Relaxed point defects in TaW7 (Im-3m)

Each is one defect in a periodic cell, named by the atoms that it adds and removes. Nearby atoms may have rearranged, and its site needn't be the most stable one. Unless it was free, the lattice is the bulk crystal's, which may come from another functional.

One interstitial Be atom (BeTa8W56), relaxed in r2SCAN with the lattice free:
65
Lattice="6.3674 6.3674 -6.4226 6.3674 6.3673 6.4226 6.3674 -6.3674 6.4226" pbc="T T T"
W 7.923 4.737 -4.757
W 9.553 6.364 -3.148
W 4.765 4.764 -1.61
W 7.947 4.758 -1.611
W 9.553 6.364 -0.073
Ta 0.015 -0.003 0.01
Ta 6.356 -0.003 0.01
W 3.186 3.171 0.013
W 6.363 3.172 -0.007
W 9.553 3.161 -0.022
W 3.186 -0.003 0.422
W 7.926 4.734 1.536
W 11.18 4.734 1.536
W 11.18 7.994 1.536
W 7.966 1.584 1.601
W 11.14 1.584 1.601
W 4.816 -1.63 1.666
W 4.816 1.624 1.666
W 14.29 1.624 1.666
W 9.553 6.364 2.78
W 6.388 -0.003 3.224
W 9.553 -0.003 3.205
W 12.717 -0.003 3.224
W 6.377 3.187 3.208
Ta 9.553 3.194 3.191
W 12.729 3.187 3.208
Ta 15.92 3.2 3.225
W 6.378 6.364 3.189
W 12.728 6.364 3.189
Ta 9.553 9.535 3.191
W 12.729 9.541 3.208
Ta 15.92 9.528 3.225
W 4.792 -1.609 4.812
W 7.974 -1.604 4.813
W 4.792 1.603 4.812
W 7.974 1.597 4.813
W 11.132 1.597 4.813
W 14.314 1.603 4.812
W 4.786 4.785 4.811
W 7.954 4.766 4.812
W 11.152 4.766 4.812
W 14.32 4.785 4.811
Be 9.553 6.364 4.812
W 14.32 7.943 4.811
W 11.152 7.963 4.812
W 6.376 -3.195 6.416
Ta 6.389 -0.003 6.4
W 9.553 -0.003 6.417
Ta 12.717 -0.003 6.4
W 6.376 3.188 6.416
W 9.553 3.189 6.435
W 12.73 3.188 6.416
W 15.92 3.2 6.4
W 15.92 6.364 6.419
W 7.965 -1.591 8.023
W 11.141 -1.591 8.023
W 7.965 1.585 8.023
W 11.141 1.585 8.023
W 14.293 1.627 7.958
W 14.333 4.777 8.023
W 17.507 4.777 8.023
W 9.553 -0.003 9.63
W 12.745 3.174 9.631
W 11.153 1.576 11.234
W 14.322 1.595 11.235
